Relaxed structures from a DFT study of Ag on Ti's site in TiO2 (P42/mnm)

They can include metastable forms and reference structures, such as a clean host or a free molecule. Learned potentials proposed many of the starting structures, and made any amorphous part.

A periodic cell (1 Ag, 96 O and 47 Ti atoms, charge -3), relaxed in HSE06:
144
Lattice="0 9.1924 8.8595 9.1924 0 -8.8595 0 9.1924 -8.8595" pbc="T T T"
O 7.782 7.785 -14.756
O 5.493 8.31 -13.301
O 8.285 10.099 -13.257
Ti 6.925 11.53 -13.276
Ti 9.181 4.584 -11.774
O 7.807 7.773 -11.82
Ti 9.154 9.174 -11.833
Ti 4.662 9.258 -11.838
O 6.003 10.601 -11.823
O 7.785 12.382 -11.821
O 5.566 8.34 -10.379
O 3.744 10.163 -10.379
O 8.225 14.645 -10.384
O 8.291 5.477 -10.327
Ti 6.838 6.932 -10.343
O 8.303 10.089 -10.335
Ti 6.929 11.527 -10.303
O 5.493 12.899 -10.334
O 3.317 7.913 -9.166
O 7.79 3.195 -8.87
Ti 9.117 4.522 -8.881
O 6.003 6.01 -8.874
O 6.016 10.612 -8.867
O 7.781 12.377 -8.867
Ti 4.618 13.805 -8.863
O 6.002 15.192 -8.851
Ti 4.626 4.609 -8.837
O 7.789 7.79 -8.848
Ti 0.012 9.224 -8.838
Ti 4.581 9.177 -8.839
O 3.194 12.385 -8.849
O 8.263 0.948 -7.385
Ti 6.826 2.23 -7.377
O 5.543 3.668 -7.385
O 3.827 5.359 -7.383
O 8.281 5.487 -7.384
Ag 2.301 6.898 -7.383
Ti 6.969 6.894 -7.384
O 5.473 8.294 -7.383
O 0.761 8.425 -7.383
O 3.697 10.07 -7.383
O 8.299 10.091 -7.384
Ti 6.89 11.462 -7.381
Ti 2.298 11.566 -7.384
O 5.493 12.897 -7.383
O 8.326 14.701 -7.383
Ti 6.903 16.169 -7.384
O 5.996 1.401 -5.903
O 3.188 3.186 -5.896
O 7.79 3.195 -5.897
Ti 4.623 4.611 -5.928
Ti 9.171 4.574 -5.874
O 6.003 6.011 -5.893
O 7.789 7.79 -5.919
Ti 0.015 9.223 -5.928
Ti 4.575 9.172 -5.92
O 1.413 10.6 -5.893
O 6.014 10.61 -5.901
O 3.194 12.385 -5.919
O 7.78 12.375 -5.898
Ti 4.622 13.804 -5.902
O 6.002 15.192 -5.916
O 1.287 5.883 -5.59
O 3.315 7.912 -5.595
Ti 6.919 11.513 -4.459
O 3.712 0.897 -4.442
O 5.502 3.69 -4.398
O 3.719 5.477 -4.421
O 8.297 5.481 -4.443
Ti 2.303 6.909 -4.445
Ti 6.834 6.938 -4.425
O 0.88 8.316 -4.422
O 5.564 8.339 -4.386
O 8.301 10.086 -4.432
O 3.742 10.161 -4.386
Ti 2.344 11.431 -4.425
O 0.884 12.894 -4.442
O 5.49 12.897 -4.433
O 8.224 14.644 -4.384
O 3.709 14.679 -4.447
Ti 6.921 16.014 -4.429
Ti 2.337 16.117 -4.411
O 3.176 3.211 -2.961
Ti 4.567 4.568 -2.973
O 5.983 6.021 -2.963
O 1.424 10.58 -2.963
Ti 0.039 13.829 -2.984
O 1.395 15.184 -3.025
O 3.198 16.987 -3.02
O 1.393 5.99 -2.885
O 3.199 7.796 -2.885
O 7.808 7.772 -2.946
Ti 4.595 9.191 -2.911
Ti 9.157 9.17 -2.932
O 6.001 10.598 -2.945
O 3.175 12.405 -2.946
O 7.783 12.38 -2.945
Ti 4.567 13.761 -2.932
O 5.983 15.214 -2.946
Ti 2.336 2.242 -1.484
O 0.88 3.695 -1.467
O 3.706 5.483 -1.461
Ti 6.919 6.821 -1.48
Ti 2.279 6.871 -1.493
O 0.887 8.303 -1.46
O 5.489 8.305 -1.466
O 3.708 10.085 -1.466
O 8.282 10.096 -1.51
Ti 2.224 11.515 -1.48
Ti 6.86 11.462 -1.501
O 0.856 12.822 -1.525
O 5.498 12.88 -1.509
O 3.72 14.671 -1.486
Ti 2.316 16.112 -1.462
O 0.882 17.51 -1.485
O 1.288 15.077 -0.319
O 1.413 1.407 -0.014
O 1.403 5.999 0.019
O 3.199 7.795 0.019
O 7.782 7.784 -0.012
Ti 4.535 9.133 -0.018
Ti 0.026 9.202 -0.007
O 1.403 10.599 0.009
O 5.997 10.594 -0.007
O 3.187 12.379 -0.012
Ti 0.041 13.83 0.018
O 0.891 3.685 1.475
O 3.707 5.485 1.476
Ti 2.244 6.825 1.475
O 0.889 8.303 1.476
O 5.506 8.302 1.476
O 3.704 10.102 1.476
Ti 2.377 11.499 1.475
O 0.912 12.923 1.477
O 1.396 5.992 2.926
O 3.199 7.794 2.937
O 1.404 10.598 2.943
Ti 0.034 13.824 2.936
Ti 0.027 9.202 2.961
Ti 4.568 9.165 2.99
O 0.89 8.305 4.412
Ti 2.224 11.516 4.43
O 0.855 12.82 4.475
O 1.425 10.58 5.914

The perfect supercell (96 O and 48 Ti atoms), relaxed in HSE06:
144
Lattice="0 9.1924 8.8595 9.1924 0 -8.8595 0 9.1924 -8.8595" pbc="T T T"
O 7.787 7.787 -14.766
O 8.3 5.489 -13.289
Ti 6.894 6.894 -13.289
O 5.489 8.3 -13.289
O 8.3 10.085 -13.289
O 7.787 7.787 -11.813
Ti 4.596 9.192 -11.813
O 6.001 10.597 -11.813
O 7.787 12.384 -11.813
O 8.3 5.489 -10.336
Ti 6.894 6.894 -10.336
O 5.489 8.3 -10.336
O 3.703 10.085 -10.336
O 8.3 10.085 -10.336
Ti 6.894 11.49 -10.336
O 5.489 12.896 -10.336
O 8.3 14.681 -10.336
O 7.787 3.191 -8.859
Ti 4.596 4.596 -8.86
O 6.001 6.001 -8.86
O 3.191 7.787 -8.859
O 7.787 7.787 -8.86
Ti 4.596 9.192 -8.86
O 6.001 10.597 -8.86
O 7.787 12.384 -8.859
O 8.3 0.893 -7.383
Ti 6.894 2.298 -7.383
O 5.489 3.703 -7.383
O 3.703 5.489 -7.383
O 8.3 5.489 -7.383
Ti 2.298 6.894 -7.383
Ti 6.894 6.894 -7.383
O 0.893 8.3 -7.383
O 5.489 8.3 -7.383
O 3.703 10.085 -7.383
O 8.3 10.085 -7.383
Ti 2.298 11.49 -7.383
Ti 6.894 11.49 -7.383
O 5.489 12.896 -7.383
O 8.3 14.681 -7.383
Ti 6.894 16.087 -7.383
O 6.001 1.405 -5.906
O 3.191 3.191 -5.906
O 7.787 3.191 -5.906
Ti 4.596 4.596 -5.906
O 1.405 6.001 -5.906
O 6.001 6.001 -5.906
O 3.191 7.787 -5.906
O 7.787 7.787 -5.906
Ti 0 9.192 -5.906
Ti 4.596 9.192 -5.906
O 1.405 10.597 -5.906
O 6.001 10.597 -5.906
O 3.191 12.384 -5.906
O 7.787 12.384 -5.906
Ti 4.596 13.789 -5.906
O 6.001 15.193 -5.906
O 3.703 0.893 -4.43
Ti 2.298 2.298 -4.43
Ti 6.894 2.298 -4.43
O 0.893 3.703 -4.43
O 5.489 3.703 -4.43
O 3.703 5.489 -4.43
O 8.3 5.489 -4.43
Ti 2.298 6.894 -4.43
Ti 6.894 6.894 -4.43
O 0.893 8.3 -4.43
O 5.489 8.3 -4.43
O 3.703 10.085 -4.43
O 8.3 10.085 -4.43
Ti 2.298 11.49 -4.43
Ti 6.894 11.49 -4.43
O 0.893 12.896 -4.43
O 5.489 12.896 -4.43
O 3.703 14.681 -4.43
O 3.191 3.191 -2.953
Ti 0 4.596 -2.953
Ti 4.596 4.596 -2.953
O 1.405 6.001 -2.953
O 6.001 6.001 -2.953
O 3.191 7.787 -2.953
O 7.787 7.787 -2.953
Ti 0 9.192 -2.953
Ti 4.596 9.192 -2.953
O 1.405 10.597 -2.953
O 6.001 10.597 -2.953
O 3.191 12.384 -2.953
O 7.787 12.384 -2.953
Ti 0 13.789 -2.953
Ti 4.596 13.789 -2.953
O 1.405 15.193 -2.953
O 6.001 15.193 -2.953
O 3.191 16.98 -2.953
Ti 2.298 2.298 -1.477
O 0.893 3.703 -1.477
O 3.703 5.489 -1.477
Ti 2.298 6.894 -1.477
Ti 6.894 6.894 -1.477
O 0.893 8.3 -1.477
O 5.489 8.3 -1.477
O 3.703 10.085 -1.477
O 8.3 10.085 -1.477
Ti 2.298 11.49 -1.477
Ti 6.894 11.49 -1.477
O 0.893 12.896 -1.477
O 5.489 12.896 -1.477
O 3.703 14.681 -1.477
Ti 2.298 16.087 -1.477
O 0.893 17.492 -1.477
Ti 0 0 0
O 1.405 1.405 0
O 3.191 3.191 0
Ti 0 4.596 0
Ti 4.596 4.596 0
O 1.405 6.001 0
O 6.001 6.001 0
O 3.191 7.787 0
O 7.787 7.787 0
Ti 0 9.192 0
Ti 4.596 9.192 0
O 1.405 10.597 0
O 6.001 10.597 0
O 3.191 12.384 0
Ti 0 13.789 0
O 1.405 15.193 0
O 0.893 3.703 1.477
O 3.703 5.489 1.477
Ti 2.298 6.894 1.477
O 0.893 8.3 1.477
O 5.489 8.3 1.477
O 3.703 10.085 1.477
Ti 2.298 11.49 1.477
O 0.893 12.896 1.477
Ti 0 4.596 2.953
O 1.405 6.001 2.953
O 3.191 7.787 2.953
Ti 0 9.192 2.953
Ti 4.596 9.192 2.953
O 1.405 10.597 2.953
Ti 0 13.789 2.953
Ti 2.298 6.894 4.43
O 0.893 8.3 4.43
Ti 0 9.192 5.906
O 1.405 10.597 5.906

A periodic cell (1 Ag, 96 O and 47 Ti atoms, charge -2, net moment 1 μB), relaxed in HSE06:
144
Lattice="0 9.1924 8.8595 9.1924 0 -8.8595 0 9.1924 -8.8595" pbc="T T T"
O 7.771 7.778 -14.755
O 8.314 5.51 -13.298
Ti 6.915 6.892 -13.303
O 5.49 8.306 -13.291
Ti 6.923 11.443 -13.254
O 8.297 10.087 -13.24
Ti 9.124 4.558 -11.813
O 7.781 7.785 -11.801
Ti 9.186 9.14 -11.819
Ti 4.539 9.161 -11.814
O 6.006 10.6 -11.805
O 7.785 12.38 -11.805
Ti 6.935 11.464 -10.355
O 8.296 5.49 -10.325
Ti 6.83 6.865 -10.341
O 5.479 8.295 -10.328
O 3.709 10.089 -10.342
O 8.292 10.09 -10.318
O 5.495 12.892 -10.338
O 8.298 14.678 -10.343
Ag 9.191 0.001 -8.86
O 7.794 3.169 -8.863
O 5.999 6.003 -8.86
O 3.165 7.799 -8.855
O 7.785 7.786 -8.857
Ti 9.177 9.13 -8.861
Ti 4.637 9.245 -8.856
O 5.988 10.599 -8.861
O 7.787 12.398 -8.861
Ti 4.618 13.761 -8.858
Ti 9.156 13.758 -8.858
Ti 6.94 2.25 -7.402
O 5.491 3.7 -7.383
O 3.719 5.474 -7.375
O 8.295 5.485 -7.391
Ti 2.311 6.885 -7.401
Ti 6.901 6.881 -7.379
O 5.489 8.301 -7.393
O 3.704 10.081 -7.373
O 8.292 10.093 -7.396
Ti 2.316 11.502 -7.397
O 5.487 12.9 -7.377
O 8.307 14.682 -7.372
Ti 6.902 16.075 -7.395
Ti 6.904 11.488 -7.347
O 8.256 0.935 -7.222
O 1.021 8.171 -7.075
O 5.979 1.41 -5.888
O 3.192 3.19 -5.909
O 7.782 3.213 -5.889
Ti 9.157 4.533 -5.902
Ti 4.653 4.59 -5.928
O 1.45 5.923 -5.863
O 6.002 5.999 -5.911
O 3.27 7.743 -5.864
O 7.783 7.782 -5.919
Ti 4.557 9.121 -5.906
Ti 0.062 9.161 -5.907
O 1.415 10.614 -5.898
O 5.994 10.615 -5.918
O 3.199 12.399 -5.881
O 7.773 12.392 -5.919
Ti 4.583 13.831 -5.903
O 5.987 15.186 -5.883
O 8.288 10.102 -4.49
Ti 6.826 11.549 -4.464
Ti 2.337 2.336 -4.413
O 5.499 3.697 -4.432
O 3.716 5.479 -4.421
O 8.306 5.495 -4.429
Ti 2.344 6.836 -4.391
Ti 6.924 6.935 -4.42
O 0.906 8.287 -4.37
O 5.51 8.319 -4.422
O 3.682 10.071 -4.438
Ti 2.315 11.496 -4.447
O 0.885 12.894 -4.431
O 5.476 12.909 -4.438
O 3.693 14.693 -4.428
O 3.205 3.202 -2.977
Ti 4.655 4.591 -2.964
O 5.993 5.989 -2.976
O 7.777 7.776 -2.963
Ti 4.629 9.259 -2.955
Ti 9.157 9.27 -2.955
O 5.92 10.645 -2.996
O 3.187 12.389 -2.953
O 7.74 12.466 -2.995
Ti 0.025 13.844 -2.958
O 1.407 15.175 -2.973
O 3.21 16.978 -2.97
O 1.42 5.995 -2.941
O 3.199 7.773 -2.941
O 1.405 10.603 -2.939
Ti 4.522 13.807 -2.934
O 5.996 15.197 -2.948
O 8.167 10.218 -1.782
O 0.932 17.453 -1.638
Ti 2.287 2.312 -1.467
O 0.885 3.707 -1.487
O 3.705 5.49 -1.482
Ti 2.343 6.86 -1.506
Ti 6.869 6.894 -1.461
O 0.894 8.294 -1.461
O 5.488 8.309 -1.487
O 3.698 10.084 -1.467
Ti 2.236 11.461 -1.483
Ti 6.881 11.511 -1.457
O 0.892 12.9 -1.469
O 5.468 12.912 -1.483
O 3.694 14.684 -1.477
Ti 2.247 16.145 -1.455
O 1.503 1.506 0.001
O 3.222 3.225 0.001
Ti 0.036 4.647 -0.003
O 1.405 5.988 0.002
O 5.969 5.972 -0.001
O 7.687 7.69 0
O 3.205 7.788 0.001
Ti 4.555 9.161 -0.002
O 1.408 10.602 0
O 6.021 10.59 -0.005
O 3.193 12.388 0.003
Ti 4.558 13.747 0
O 1.394 15.217 0.005
O 0.894 3.711 1.484
O 3.697 5.497 1.48
Ti 2.299 6.896 1.501
O 0.897 8.295 1.458
O 5.483 8.3 1.484
O 3.707 10.09 1.468
Ti 2.31 11.472 1.482
O 0.892 12.895 1.467
O 1.408 6.008 2.946
O 3.187 7.788 2.945
O 1.409 10.599 2.936
Ti 0.008 9.242 2.961
Ti 4.652 9.21 2.96
Ti 0.071 13.816 2.954
Ti 2.249 6.93 4.399
O 0.895 8.301 4.38
O 3.701 10.084 4.432
O 0.878 12.879 4.439
O 1.42 10.612 5.899

A periodic cell (1 Ag, 96 O and 47 Ti atoms, charge -1), relaxed in HSE06:
144
Lattice="0 9.1924 8.8595 9.1924 0 -8.8595 0 9.1924 -8.8595" pbc="T T T"
O 7.768 7.774 -14.76
O 8.302 5.491 -13.288
Ti 6.933 6.919 -13.312
O 5.487 8.304 -13.286
O 8.294 10.09 -13.272
Ti 6.85 11.447 -13.285
O 7.787 7.789 -11.808
Ti 4.589 9.17 -11.808
Ti 9.151 9.193 -11.824
O 6.004 10.6 -11.818
O 7.787 12.383 -11.815
Ti 6.945 11.527 -10.353
O 5.497 12.895 -10.354
O 8.299 5.488 -10.33
Ti 6.848 6.842 -10.344
O 5.485 8.301 -10.332
O 3.728 10.105 -10.342
O 8.296 10.088 -10.335
O 8.288 14.664 -10.343
Ag 9.191 0 -8.859
O 7.794 3.179 -8.859
O 6.001 6.005 -8.859
O 3.174 7.798 -8.858
O 7.79 7.791 -8.858
Ti 9.153 9.104 -8.862
Ti 4.645 9.256 -8.857
O 6.002 10.6 -8.856
O 7.787 12.386 -8.861
Ti 4.631 13.765 -8.863
Ti 6.844 2.324 -7.4
O 5.488 3.698 -7.392
O 3.695 5.493 -7.391
O 8.298 5.486 -7.387
Ti 2.325 6.854 -7.392
Ti 6.843 6.868 -7.376
O 5.484 8.299 -7.387
O 3.726 10.103 -7.375
O 8.295 10.088 -7.386
Ti 6.941 11.45 -7.371
Ti 2.32 11.539 -7.403
O 5.496 12.894 -7.365
O 8.286 14.663 -7.376
Ti 6.853 16.083 -7.398
O 8.276 0.917 -7.305
O 0.912 8.282 -7.304
O 5.996 1.405 -5.907
O 3.19 3.194 -5.918
O 7.789 3.195 -5.911
Ti 9.141 4.537 -5.906
Ti 4.596 4.605 -5.866
O 1.401 6.001 -5.906
O 5.995 5.998 -5.925
O 3.192 7.793 -5.91
O 7.788 7.788 -5.911
Ti 0.034 9.238 -5.947
Ti 4.543 9.158 -5.908
O 1.419 10.617 -5.904
O 6.011 10.6 -5.902
O 3.214 12.406 -5.86
O 7.791 12.381 -5.903
Ti 4.65 13.781 -5.909
Ti 9.162 13.78 -5.904
O 5.982 15.173 -5.862
O 5.492 3.701 -4.454
O 3.701 5.494 -4.451
Ti 2.349 2.326 -4.419
O 0.89 3.706 -4.429
O 8.302 5.491 -4.433
Ti 2.225 6.899 -4.422
Ti 6.946 6.922 -4.408
O 0.894 8.298 -4.414
O 5.488 8.305 -4.431
O 3.702 10.084 -4.43
O 8.298 10.089 -4.444
Ti 6.9 11.419 -4.437
Ti 2.337 11.51 -4.443
O 0.888 12.895 -4.427
O 5.492 12.895 -4.408
O 3.7 14.686 -4.406
O 3.215 3.215 -2.999
Ti 0.015 4.571 -2.953
O 1.404 6.008 -2.959
O 5.982 5.983 -2.997
O 3.186 7.79 -2.956
O 7.772 7.773 -2.958
Ti 4.638 9.193 -2.957
O 5.998 10.596 -2.955
Ti 0.022 13.795 -2.954
Ti 4.579 13.784 -2.991
O 1.401 15.191 -2.956
Ti 4.603 4.644 -2.945
O 1.404 10.598 -2.943
O 3.192 12.386 -2.942
O 7.791 12.389 -2.947
O 5.997 15.191 -2.934
O 3.196 16.985 -2.947
O 8.28 10.11 -1.554
O 0.916 17.473 -1.555
Ti 2.331 2.33 -1.457
O 0.91 3.729 -1.485
O 3.702 5.499 -1.496
Ti 2.341 6.94 -1.49
Ti 6.868 6.875 -1.462
O 0.894 8.297 -1.472
O 5.47 8.292 -1.487
O 3.703 10.086 -1.471
Ti 2.248 11.444 -1.489
Ti 6.9 11.573 -1.466
O 0.89 12.899 -1.473
O 5.491 12.893 -1.466
O 3.697 14.686 -1.467
Ti 2.367 16.1 -1.459
O 1.565 1.567 0
O 3.249 3.257 0.002
Ti 0.033 4.666 0.003
O 5.94 5.949 0
O 1.408 6.002 0.004
O 7.63 7.632 0
O 3.194 7.786 -0.001
Ti 4.583 9.227 -0.001
O 1.407 10.603 0
O 6.008 10.588 0.001
O 3.194 12.39 0.001
Ti 4.523 13.719 -0.001
Ti -0.001 13.815 0
O 1.391 15.206 0.002
O 0.907 3.727 1.485
O 3.7 5.496 1.497
Ti 2.34 6.848 1.49
O 0.891 8.298 1.475
O 5.468 8.29 1.486
O 3.701 10.083 1.472
Ti 2.24 11.469 1.49
O 0.889 12.897 1.472
O 1.404 10.597 2.943
O 1.412 6.007 2.959
O 3.191 7.789 2.957
Ti 0.024 9.155 2.96
Ti 4.569 9.161 2.955
Ti 2.253 6.857 4.425
O 0.898 8.297 4.414
O 3.702 10.085 4.429
Ti 0.041 9.241 5.946
O 1.422 10.615 5.905

A periodic cell (1 Ag, 96 O and 47 Ti atoms, net moment 1 μB), relaxed in HSE06:
144
Lattice="0 9.1924 8.8595 9.1924 0 -8.8595 0 9.1924 -8.8595" pbc="T T T"
O 7.781 7.782 -14.754
Ti 9.15 9.144 -14.758
O 8.301 5.488 -13.288
O 5.49 8.3 -13.287
O 8.299 10.089 -13.276
Ti 6.919 11.477 -13.284
Ti 9.132 4.555 -11.812
O 7.786 7.786 -11.807
Ti 4.534 9.161 -11.813
O 6.008 10.603 -11.814
O 7.788 12.384 -11.817
Ti 9.14 13.791 -11.811
Ti 6.954 6.914 -10.352
O 8.299 5.487 -10.337
O 5.487 8.299 -10.333
O 3.716 10.097 -10.346
O 8.301 10.087 -10.332
Ti 6.842 11.46 -10.347
O 5.491 12.896 -10.344
O 8.293 14.672 -10.344
O 7.795 3.182 -8.86
O 5.999 5.995 -8.857
O 3.183 7.793 -8.86
O 7.79 7.787 -8.864
Ti 4.654 9.176 -8.859
Ti 9.17 9.196 -8.861
O 6 10.598 -8.865
O 7.788 12.386 -8.855
O 5.981 15.169 -8.853
O 7.712 16.905 -8.856
Ti 6.911 2.382 -7.397
O 5.492 3.703 -7.387
O 3.703 5.492 -7.389
O 8.299 5.488 -7.384
Ti 6.853 6.834 -7.397
Ti 2.382 6.906 -7.397
O 5.488 8.299 -7.389
O 3.715 10.094 -7.376
O 8.299 10.085 -7.387
Ti 2.276 11.45 -7.353
Ti 6.928 11.544 -7.369
O 5.49 12.895 -7.375
O 8.29 14.671 -7.374
Ti 6.852 16.007 -7.402
O 8.289 0.911 -7.317
O 0.91 8.289 -7.318
O 6.004 1.404 -5.904
O 3.195 3.196 -5.912
O 7.789 3.193 -5.908
Ti 4.563 4.555 -5.874
O 1.403 6.005 -5.905
O 6 6.003 -5.916
O 3.192 7.79 -5.908
O 7.787 7.791 -5.909
Ti 4.592 9.248 -5.904
Ti 9.156 9.151 -5.919
O 1.416 10.611 -5.901
O 6.002 10.598 -5.903
O 3.2 12.397 -5.888
O 7.784 12.379 -5.906
Ti 4.57 13.759 -5.915
O 5.991 15.187 -5.886
O 3.706 0.894 -4.432
Ti 2.28 2.332 -4.42
O 0.894 3.705 -4.432
O 5.49 3.706 -4.439
O 3.704 5.492 -4.44
O 8.301 5.489 -4.431
Ti 2.29 6.903 -4.427
Ti 6.857 6.942 -4.445
O 0.896 8.3 -4.417
O 5.49 8.3 -4.431
O 3.706 10.086 -4.429
O 8.298 10.088 -4.443
Ti 2.259 11.539 -4.418
Ti 6.907 11.466 -4.432
O 0.894 12.897 -4.429
O 5.489 12.896 -4.421
O 3.703 14.683 -4.419
Ti 6.869 16.116 -4.443
O 3.2 3.203 -2.974
O 1.411 6.009 -2.955
O 5.99 5.995 -2.972
O 3.19 7.79 -2.957
O 7.776 7.778 -2.96
O 1.404 10.599 -2.95
O 6.002 10.598 -2.952
O 7.791 12.382 -2.956
Ti 4.636 13.822 -2.99
O 1.404 15.195 -2.952
O 3.189 16.984 -2.955
Ti 4.634 4.631 -2.95
Ti 0.044 9.23 -2.942
Ti 4.544 9.184 -2.947
O 3.191 12.386 -2.944
O 5.998 15.191 -2.947
Ti 2.383 2.339 -1.46
O 0.903 3.717 -1.482
O 3.703 5.493 -1.482
Ti 2.25 6.857 -1.487
Ti 6.937 6.919 -1.508
O 0.895 8.3 -1.475
O 5.478 8.294 -1.48
O 3.705 10.087 -1.476
O 8.284 10.098 -1.542
Ti 2.35 11.52 -1.466
Ti 6.814 11.475 -1.46
O 0.894 12.898 -1.471
O 5.49 12.893 -1.472
O 3.702 14.683 -1.471
Ti 2.287 16.006 -1.459
O 0.905 17.476 -1.542
Ag 0 0.002 0
O 1.481 1.482 -0.004
O 3.218 3.213 -0.006
Ti 0.058 4.579 -0.003
Ti 4.583 4.61 -0.002
O 1.406 6.001 -0.005
O 3.193 7.788 0.004
Ti 4.614 9.138 0.007
O 1.408 10.597 0.003
O 6.012 10.592 0
O 3.199 12.388 -0.004
Ti 0.017 13.735 0.002
Ti 4.588 13.782 -0.003
O 1.401 15.203 0
O 0.901 3.717 1.479
O 3.702 5.491 1.482
Ti 2.337 6.946 1.49
O 0.893 8.299 1.475
O 5.478 8.291 1.481
O 3.707 10.086 1.477
Ti 2.263 11.427 1.486
O 0.894 12.899 1.473
Ti 0.005 4.652 2.95
O 1.407 10.601 2.947
O 1.404 6.004 2.957
O 3.186 7.784 2.955
Ti 4.634 9.258 2.955
Ti 0.027 13.855 2.957
Ti 2.287 6.902 4.429
O 0.895 8.299 4.416
Ti 0.057 9.244 5.897
O 1.414 10.606 5.895

A periodic cell (1 Ag, 96 O and 47 Ti atoms, charge +1), relaxed in HSE06:
144
Lattice="0 9.1924 8.8595 9.1924 0 -8.8595 0 9.1924 -8.8595" pbc="T T T"
O 7.787 7.785 -14.763
Ti 6.931 6.868 -13.291
O 8.299 10.085 -13.285
O 7.788 7.785 -11.814
Ti 4.602 9.169 -11.829
Ti 9.149 9.157 -11.808
O 6.001 10.599 -11.811
O 7.783 12.385 -11.81
O 8.296 5.478 -10.336
Ti 6.814 6.849 -10.338
O 5.484 8.293 -10.337
O 3.704 10.089 -10.335
O 8.295 10.082 -10.337
Ti 6.898 11.495 -10.336
O 5.489 12.902 -10.336
O 8.301 14.689 -10.335
O 5.997 6.002 -8.857
O 3.19 7.784 -8.863
O 7.787 7.785 -8.86
Ti 9.124 9.126 -8.864
O 1.407 10.596 -8.854
O 6.001 10.599 -8.862
O 7.783 12.384 -8.861
O 7.786 16.977 -8.854
O 7.796 3.195 -8.813
Ti 0.081 9.216 -8.837
Ti 4.587 9.186 -8.844
Ti 9.186 13.817 -8.842
O 8.301 0.893 -7.364
O 5.482 3.704 -7.368
O 3.7 5.485 -7.383
O 8.291 5.482 -7.385
Ti 6.893 6.84 -7.375
Ti 2.288 6.901 -7.388
O 0.897 8.3 -7.384
O 5.481 8.3 -7.383
O 3.708 10.084 -7.384
O 8.296 10.082 -7.386
Ti 2.323 11.548 -7.385
Ti 6.87 11.508 -7.419
O 5.49 12.898 -7.387
O 8.306 14.681 -7.384
Ti 6.895 16.159 -7.379
Ti 6.918 2.269 -7.334
O 5.999 1.405 -5.897
O 3.189 3.195 -5.902
O 7.787 3.192 -5.898
Ti 4.587 4.603 -5.884
Ti 9.187 4.571 -5.894
O 1.406 6.006 -5.906
O 5.997 6.002 -5.905
O 3.187 7.785 -5.906
O 7.788 7.784 -5.908
Ti 0.018 9.244 -5.88
Ti 4.61 9.189 -5.919
Ti 9.188 9.222 -5.935
O 1.404 10.593 -5.902
O 6 10.597 -5.915
O 3.188 12.384 -5.908
O 7.787 12.385 -5.915
Ti 4.62 13.828 -5.931
Ti 9.178 13.771 -5.916
O 5.996 15.195 -5.908
Ti 2.283 6.9 -4.463
Ti 6.918 11.458 -4.479
O 3.706 0.891 -4.43
Ti 2.322 2.344 -4.427
Ti 6.868 2.315 -4.394
O 5.49 3.705 -4.425
O 3.7 5.494 -4.426
O 8.304 5.489 -4.429
Ti 6.919 6.937 -4.435
O 0.893 8.297 -4.424
O 5.494 8.306 -4.429
O 3.705 10.088 -4.429
O 8.3 10.084 -4.449
Ti 2.332 11.456 -4.43
O 0.887 12.9 -4.429
O 5.484 12.898 -4.444
O 3.702 14.679 -4.429
O 8.294 14.677 -4.429
O 5.482 17.496 -4.429
O 3.186 3.19 -2.953
O 1.404 6.003 -2.951
O 5.997 6.004 -2.951
O 3.19 7.786 -2.951
O 7.787 7.783 -2.958
O 1.406 10.598 -2.952
O 5.992 10.593 -2.998
O 3.19 12.385 -2.958
O 7.797 12.387 -2.999
Ti 4.573 13.733 -3.021
Ti 0.012 13.795 -2.969
O 5.998 15.194 -2.957
Ti 0.047 4.619 -2.929
Ti 4.641 4.663 -2.942
Ti 4.565 9.145 -2.931
O 1.409 15.193 -2.949
O 3.19 16.976 -2.949
Ti 2.361 2.291 -1.478
O 0.889 3.71 -1.476
O 3.701 5.497 -1.477
Ti 2.285 6.909 -1.476
Ti 6.955 6.919 -1.475
O 0.892 8.292 -1.477
O 5.49 8.31 -1.476
O 3.704 10.078 -1.477
O 8.293 10.085 -1.477
Ti 2.218 11.48 -1.48
Ag 6.897 11.488 -1.477
O 0.888 12.892 -1.478
O 5.495 12.894 -1.477
O 3.716 14.666 -1.477
Ti 2.377 16.014 -1.476
O 0.866 17.523 -1.477
O 3.187 3.192 -0.001
Ti 0.034 4.635 -0.021
Ti 4.642 4.659 -0.016
O 1.403 6.004 -0.002
O 5.996 6.005 -0.002
O 3.188 7.788 -0.002
Ti 4.541 9.172 -0.023
O 1.406 10.601 -0.001
O 5.99 10.594 0.045
O 3.189 12.386 0.004
O 1.408 15.193 -0.004
Ti 4.555 13.714 0.064
O 0.891 3.705 1.477
O 3.7 5.495 1.473
Ti 2.288 6.899 1.511
O 0.891 8.296 1.472
O 5.494 8.309 1.477
O 3.702 10.087 1.476
Ti 2.274 11.455 1.472
O 0.886 12.897 1.477
O 1.403 10.594 2.949
O 1.406 6.006 2.953
O 3.187 7.785 2.953
Ti 4.596 9.204 2.964
Ti 2.284 6.901 4.436
O 0.897 8.299 4.431
O 0.89 12.895 4.43
Ti 0.077 9.211 5.885
O 1.407 10.595 5.902
